Relaxed structures: Mg5CuNi2O8

One point defect at a time was put into Mg5CuNi2O8: O vacancy (next to 2 Mg and 4 Ni); O vacancy (next to 2 Cu and 4 Mg); Ni vacancy (site 1 of 2). The perfect cell has 32 atoms. Its lattice was held, and the atoms relaxed.

A neutral O vacancy (next to 2 Mg and 4 Ni) in Mg5CuNi2O8 (P4/mmm), 32-atom cell, spin-polarized, relaxed in r2SCAN (VASP):
{"group": "Fmmm", "cell": {"a": 8.386, "b": 8.386, "c": 16.722}, "sites": [["Cu", "8d", 0.25, 0, 0.25], ["Mg", "8c", 0, 0.25, 0.25], ["Mg", "8i", 0, 0, 0.1301], ["Mg", "8i", 0, 0, 0.3775], ["Mg", "16j", 0.25, 0.25, 0.1237], ["Ni", "8g", 0.2453, 0, 0], ["Ni", "8h", 0, 0.2466, 0], ["O", "4b", 0, 0, 0.5], ["O", "8e", 0.25, 0.25, 0], ["O", "8f", 0.25, 0.25, 0.25], ["O", "8i", 0, 0, 0.2524], ["O", "16m", 0, 0.2475, 0.1244], ["O", "16n", 0.2462, 0, 0.1189]]}

A neutral O vacancy (next to 2 Mg and 4 Ni) in Mg5CuNi2O8 (P4/mmm), 32-atom cell, spin-polarized, relaxed in PBEsol (VASP) (doubtful):
{"group": "Fmmm", "cell": {"a": 8.326, "b": 8.326, "c": 16.865}, "sites": [["Cu", "8d", 0.25, 0, 0.25], ["Mg", "8c", 0, 0.25, 0.25], ["Mg", "8i", 0, 0, 0.1264], ["Mg", "8i", 0, 0, 0.3798], ["Mg", "16j", 0.25, 0.25, 0.1226], ["Ni", "8g", 0.2403, 0, 0], ["Ni", "8h", 0, 0.2425, 0], ["O", "4b", 0, 0, 0.5], ["O", "8e", 0.25, 0.25, 0], ["O", "8f", 0.25, 0.25, 0.25], ["O", "8i", 0, 0, 0.2518], ["O", "16m", 0, 0.2481, 0.1243], ["O", "16n", 0.2465, 0, 0.1142]]}

A neutral O vacancy (next to 2 Cu and 4 Mg) in Mg5CuNi2O8 (P4/mmm), 32-atom cell, spin-polarized, relaxed in r2SCAN (VASP):
{"group": "Fmmm", "cell": {"a": 8.386, "b": 8.386, "c": 16.722}, "sites": [["Cu", "8g", 0.2349, 0, 0], ["Mg", "8h", 0, 0.2354, 0.5], ["Mg", "8i", 0, 0, 0.1323], ["Mg", "8i", 0, 0, 0.376], ["Mg", "16j", 0.25, 0.25, 0.1249], ["Ni", "8c", 0, 0.25, 0.25], ["Ni", "8d", 0.25, 0, 0.25], ["O", "4b", 0, 0, 0.5], ["O", "8e", 0.25, 0.25, 0], ["O", "8f", 0.25, 0.25, 0.25], ["O", "8i", 0, 0, 0.2532], ["O", "16m", 0, 0.2472, 0.1232], ["O", "16n", 0.2467, 0, 0.1276]]}

A neutral O vacancy (next to 2 Cu and 4 Mg) in Mg5CuNi2O8 (P4/mmm), 32-atom cell, spin-polarized, relaxed in PBEsol (VASP) (doubtful):
{"group": "Fmmm", "cell": {"a": 8.326, "b": 8.326, "c": 16.865}, "sites": [["Cu", "8g", 0.2389, 0, 0], ["Mg", "8h", 0, 0.238, 0.5], ["Mg", "8i", 0, 0, 0.1344], ["Mg", "8i", 0, 0, 0.3748], ["Mg", "16j", 0.25, 0.25, 0.1267], ["Ni", "8c", 0, 0.25, 0.25], ["Ni", "8d", 0.25, 0, 0.25], ["O", "4b", 0, 0, 0.5], ["O", "8e", 0.25, 0.25, 0], ["O", "8f", 0.25, 0.25, 0.25], ["O", "8i", 0, 0, 0.2535], ["O", "16m", 0, 0.2467, 0.1224], ["O", "16n", 0.2479, 0, 0.1316]]}

A neutral Ni vacancy (site 1 of 2) in Mg5CuNi2O8 (P4/mmm), 32-atom cell, spin-polarized, relaxed in r2SCAN (VASP):
{"group": "I-42m", "cell": {"a": 5.93, "c": 16.722}, "sites": [["Cu", "4e", 0, 0, 0.2507], ["Mg", "4d", 0, 0.5, 0.25], ["Mg", "8i", 0.2449, 0.2449, 0.8776], ["Mg", "8i", 0.2472, 0.2472, 0.1226], ["Ni", "2b", 0, 0, 0.5], ["Ni", "4c", 0, 0.5, 0], ["O", "4e", 0, 0, 0.1326], ["O", "4e", 0, 0, 0.3733], ["O", "8h", 0, 0.5, 0.1251], ["O", "8i", 0.2248, 0.2248, 0.5], ["O", "8i", 0.2335, 0.2335, 0.7498]]}

A neutral Ni vacancy (site 1 of 2) in Mg5CuNi2O8 (P4/mmm), 32-atom cell, spin-polarized, relaxed in PBEsol (VASP) (doubtful):
{"group": "I-42m", "cell": {"a": 5.887, "c": 16.865}, "sites": [["Cu", "4e", 0, 0, 0.2507], ["Mg", "4d", 0, 0.5, 0.25], ["Mg", "8i", 0.2454, 0.2454, 0.8778], ["Mg", "8i", 0.2471, 0.2471, 0.1223], ["Ni", "2b", 0, 0, 0.5], ["Ni", "4c", 0, 0.5, 0], ["O", "4e", 0, 0, 0.1325], ["O", "4e", 0, 0, 0.3703], ["O", "8h", 0, 0.5, 0.1239], ["O", "8i", 0.2248, 0.2248, 0.5], ["O", "8i", 0.2348, 0.2348, 0.7496]]}
